Relaxed point defects in K3Ag3Bi2 (R-3m)

Each is one defect in a periodic cell, named by the atoms that it adds and removes. Nearby atoms may have rearranged, and its site needn't be the most stable one. Unless it was free, the lattice is the bulk crystal's, which may come from another functional.

One interstitial H atom (Ag18Bi12HK18, charge +1), loosely relaxed in r2SCAN:
49
Lattice="-3.0984 -8.9443 7.7218 -9.2952 1.7889 7.7218 -9.2952 -1.7889 -7.7218" pbc="T T T"
K -9.29 -1.787 -5.883
Bi -9.149 -1.672 -2.263
K -9.295 -5.349 -1.938
H -10.805 -2.553 -1.814
Ag -13.928 -8.047 0.02
Ag -10.826 -8.047 0.036
Ag -12.37 -5.367 0.031
Ag -6.2 -5.368 0.021
Ag -17.017 -2.688 0.04
Ag -13.903 -2.679 0.03
Ag -4.659 -2.662 -0.002
Ag -7.773 -2.65 0.049
Ag -15.482 0 0.042
Ag -3.088 0.005 0.019
Ag -10.813 -2.656 0.082
K -15.475 -5.365 1.95
K -9.249 -5.405 1.999
K -12.394 0.042 1.999
K -6.182 0.044 2.013
Bi -9.308 -8.962 2.235
Bi -15.463 -8.935 2.188
Bi -18.571 -3.565 2.202
Bi -12.328 -3.56 2.196
Bi -6.205 -3.55 2.161
K -3.152 -1.819 3.664
K -12.392 -7.086 3.753
K -15.431 -1.829 3.751
K -18.568 -7.133 3.882
K -6.172 -7.139 3.906
K -9.28 -1.788 3.941
Bi -15.519 -5.369 5.585
Bi -9.292 -5.354 5.585
Bi -3.082 -5.36 5.585
Bi -12.379 -0.01 5.579
Bi -6.174 -0.007 5.602
K -15.488 -8.933 5.777
K -9.207 -8.895 5.836
K -12.409 -3.591 5.812
K -6.181 -3.574 5.784
Ag -12.374 -8.921 7.744
Ag -17.078 -6.287 7.741
Ag -13.96 -6.255 7.745
Ag -10.825 -6.259 7.74
Ag -7.734 -6.241 7.757
Ag -9.291 -3.564 7.751
Ag -10.833 -0.899 7.75
K -12.375 -3.581 9.685
Bi -12.384 -7.157 9.891
K -12.372 -7.155 13.491

One interstitial H atom (Ag48Bi32HK48, charge -1), relaxed in r2SCAN:
129
Lattice="12.3937 -7.1555 -7.7218 0 14.311 -7.7218 12.3937 7.1555 7.7218" pbc="T T T"
K 12.303 7.137 -13.504
Bi 12.39 3.575 -13.282
Bi 9.269 8.97 -13.288
Bi 15.335 8.904 -13.25
Bi 12.397 7.127 -9.899
K 12.391 3.544 -9.68
K 9.295 8.92 -9.684
K 15.499 8.925 -9.694
Ag 10.857 -4.469 -7.722
Ag 12.394 -1.804 -7.728
Ag 7.74 0.888 -7.715
Ag 10.843 0.881 -7.726
Ag 13.941 0.881 -7.732
Ag 17.03 0.899 -7.722
Ag 9.294 3.568 -7.729
Ag 15.488 3.571 -7.724
Ag 10.848 6.25 -7.733
Ag 7.745 6.258 -7.733
Ag 13.939 6.253 -7.726
Ag 17.032 6.261 -7.714
Ag 20.143 6.267 -7.71
Ag 6.191 8.94 -7.72
Ag 12.393 8.928 -7.731
Ag 18.588 8.953 -7.715
Ag 4.645 11.633 -7.713
Ag 7.74 11.628 -7.711
Ag 10.844 11.617 -7.727
Ag 13.94 11.611 -7.731
Ag 17.037 11.63 -7.723
Ag 20.141 11.632 -7.721
Ag 3.067 14.305 -7.709
Ag 9.332 14.293 -7.699
K 9.295 -1.759 -5.76
K 15.495 -1.817 -5.791
K 6.194 3.591 -5.764
K 12.382 3.578 -5.773
K 18.584 3.602 -5.767
K 3.097 8.951 -5.771
K 9.282 8.957 -5.773
K 15.496 8.955 -5.778
K 21.682 8.961 -5.772
K 12.483 14.28 -5.78
K 18.581 14.335 -5.778
K 6.198 14.352 -5.709
Bi 12.398 0.007 -5.562
Bi 18.592 0.028 -5.562
Bi 3.097 5.378 -5.566
Bi 9.292 5.381 -5.571
Bi 15.481 5.376 -5.553
Bi 21.696 5.381 -5.55
Bi 6.189 10.744 -5.551
Bi 12.395 10.721 -5.561
Bi 18.588 10.762 -5.551
Bi 15.505 16.126 -5.566
Bi 6.193 0.015 -5.545
Bi 9.466 16.054 -5.519
K 6.193 -3.552 -3.853
K 12.374 -3.601 -3.892
K 15.488 1.776 -3.861
K 0.005 7.139 -3.854
K 12.389 7.143 -3.859
K 18.587 7.151 -3.851
K 3.071 12.538 -3.896
K 9.318 12.534 -3.887
K 15.501 12.515 -3.854
K 21.677 12.516 -3.855
K 3.14 1.816 -3.762
K 9.251 1.821 -3.761
K 6.193 7.116 -3.833
Bi 9.276 -1.814 -2.16
Bi 15.482 -1.813 -2.17
Bi 6.2 3.603 -2.193
Bi 12.394 3.559 -2.184
Bi 18.585 3.56 -2.176
Bi 3.092 8.923 -2.174
Bi 9.299 8.933 -2.175
Bi 15.497 8.913 -2.168
Bi 21.68 8.913 -2.168
Bi 12.392 14.286 -2.172
Bi 18.588 14.293 -2.173
Bi 6.195 14.292 -2.147
K 12.376 -0.019 -1.954
K 18.59 -0.041 -1.976
K 3.096 5.336 -1.958
K 9.294 5.34 -1.971
K 6.192 10.709 -1.961
K 12.402 10.703 -1.956
K 9.292 16.084 -1.965
K 15.494 16.081 -1.961
K 6.206 0.042 -1.862
K 15.495 5.341 -1.944
K 21.685 5.34 -1.944
K 18.592 10.708 -1.938
Ag 1.617 2.676 -0.065
Ag 10.745 2.674 -0.081
Ag 6.198 5.451 -0.082
Ag 15.498 0.011 -0.018
Ag 21.677 0.01 -0.017
Ag 13.917 2.69 0.002
Ag 17.045 2.681 -0.006
Ag 20.128 2.686 -0.009
Ag 12.386 5.352 -0.01
Ag 18.588 5.364 0.003
Ag 10.84 8.04 -0.01
Ag 13.938 8.044 -0.001
Ag 17.043 8.042 0.004
Ag 7.758 8.056 0
Ag 9.296 10.735 -0.002
Ag 15.49 10.725 -0.007
Ag 10.848 13.413 0
Ag 13.939 13.408 -0.006
Ag 17.04 13.411 -0.007
Ag 12.394 16.09 -0.007
Ag 10.845 18.772 -0.007
Ag 13.944 18.776 -0.005
Ag 4.712 2.704 0.136
Ag 7.705 2.699 0.13
H 6.202 2.477 1.268
K 9.279 5.338 1.933
K 15.478 5.397 1.955
K 12.397 10.733 1.952
Bi 12.38 7.162 2.159
K 6.196 3.492 3.701
K 12.41 3.552 3.833
K 9.294 8.933 3.862
Bi 12.383 10.718 5.54
Bi 9.303 5.345 5.553
Bi 15.506 5.345 5.557
K 12.413 7.139 5.766

One interstitial H atom (Ag48Bi32HK48, atomic moments summing to 0.6 μB), relaxed in r2SCAN:
129
Lattice="12.3937 -7.1555 -7.7218 0 14.311 -7.7218 12.3937 7.1555 7.7218" pbc="T T T"
K 12.351 7.151 -13.498
Bi 12.39 3.584 -13.283
Bi 15.414 8.922 -13.258
Bi 9.287 8.969 -13.284
K 15.477 5.353 -11.578
K 12.38 10.729 -11.584
Bi 12.394 7.135 -9.896
K 12.382 3.556 -9.678
K 9.288 8.919 -9.683
K 15.491 8.926 -9.663
Ag 10.866 -4.475 -7.715
Ag 12.396 -1.801 -7.726
Ag 10.844 0.883 -7.726
Ag 13.939 0.89 -7.728
Ag 17.027 0.916 -7.717
Ag 9.292 3.567 -7.731
Ag 15.49 3.583 -7.721
Ag 7.747 6.253 -7.734
Ag 10.844 6.253 -7.731
Ag 13.937 6.258 -7.723
Ag 17.039 6.267 -7.712
Ag 20.141 6.269 -7.712
Ag 6.192 8.927 -7.729
Ag 12.39 8.938 -7.73
Ag 18.591 8.952 -7.713
Ag 4.648 11.615 -7.714
Ag 7.739 11.615 -7.714
Ag 10.841 11.619 -7.723
Ag 13.94 11.622 -7.726
Ag 17.038 11.632 -7.723
Ag 20.141 11.632 -7.72
Ag 3.08 14.287 -7.711
Ag 9.313 14.288 -7.707
K 9.296 -1.772 -5.768
K 15.497 -1.78 -5.779
K 6.194 3.585 -5.775
K 12.391 3.584 -5.777
K 18.588 3.611 -5.759
K 3.093 8.944 -5.769
K 9.294 8.945 -5.769
K 15.497 8.964 -5.765
K 21.681 8.966 -5.763
K 12.425 14.302 -5.775
K 18.58 14.34 -5.775
K 6.195 14.259 -5.711
Bi 12.394 0.006 -5.563
Bi 18.588 0.032 -5.563
Bi 3.095 5.372 -5.567
Bi 9.291 5.374 -5.57
Bi 15.482 5.386 -5.553
Bi 21.691 5.39 -5.551
Bi 6.191 10.714 -5.555
Bi 12.39 10.736 -5.56
Bi 18.586 10.765 -5.554
Bi 15.481 16.125 -5.566
Bi 6.193 0.009 -5.55
Bi 9.367 16.081 -5.53
K 6.194 -3.569 -3.861
K 9.281 1.799 -3.851
K 15.49 1.781 -3.864
K 6.193 7.151 -3.866
K 12.392 7.152 -3.865
K 18.587 7.151 -3.851
K 9.306 12.507 -3.852
K 15.498 12.517 -3.858
K 21.677 12.519 -3.858
K 12.404 17.885 -3.859
K 3.107 1.797 -3.85
Bi 9.278 -1.809 -2.161
Bi 15.487 -1.81 -2.169
Bi 6.198 3.586 -2.168
Bi 12.373 3.552 -2.172
Bi 18.587 3.556 -2.167
Bi 3.092 8.937 -2.17
Bi 9.298 8.946 -2.169
Bi 15.498 8.911 -2.167
Bi 21.686 8.911 -2.167
Bi 6.197 14.299 -2.153
Bi 12.395 14.291 -2.173
Bi 18.591 14.282 -2.176
K 12.383 -0.027 -1.967
K 18.586 -0.032 -1.963
K 15.481 5.335 -1.95
K 3.1 5.357 -1.971
K 9.283 5.368 -1.98
K 6.192 10.724 -1.953
K 12.403 10.711 -1.954
K 18.589 10.703 -1.953
K 15.495 16.071 -1.965
K 6.196 0.02 -1.922
K 21.696 5.336 -1.95
K 9.294 16.082 -1.934
Ag 1.625 2.679 -0.064
Ag 10.74 2.682 -0.073
Ag 6.195 5.466 -0.079
Ag 15.487 0.007 -0.012
Ag 21.682 0.007 -0.01
Ag 13.903 2.682 0.007
Ag 17.031 2.682 -0.009
Ag 20.139 2.683 -0.006
Ag 12.382 5.358 -0.007
Ag 18.589 5.361 0.001
Ag 13.94 8.044 -0.004
Ag 17.043 8.038 -0.001
Ag 20.137 8.039 0.001
Ag 7.753 8.077 0.005
Ag 10.842 8.052 -0.008
Ag 9.293 10.743 0.003
Ag 15.496 10.722 -0.007
Ag 10.849 13.413 0.001
Ag 13.944 13.406 -0.01
Ag 17.04 13.405 -0.011
Ag 12.398 16.093 -0.007
Ag 10.845 18.781 -0.005
Ag 13.941 18.775 -0.006
Ag 4.689 2.68 0.097
Ag 7.714 2.675 0.089
H 6.206 2.426 1.099
K 9.284 5.378 1.944
K 15.485 5.384 1.948
K 12.392 10.741 1.948
Bi 12.384 7.165 2.157
K 6.197 3.537 3.792
K 9.292 8.939 3.861
K 12.391 14.306 3.861
Bi 9.299 5.347 5.554
Bi 15.509 5.344 5.557
Bi 12.401 10.709 5.551
K 12.399 7.129 5.754
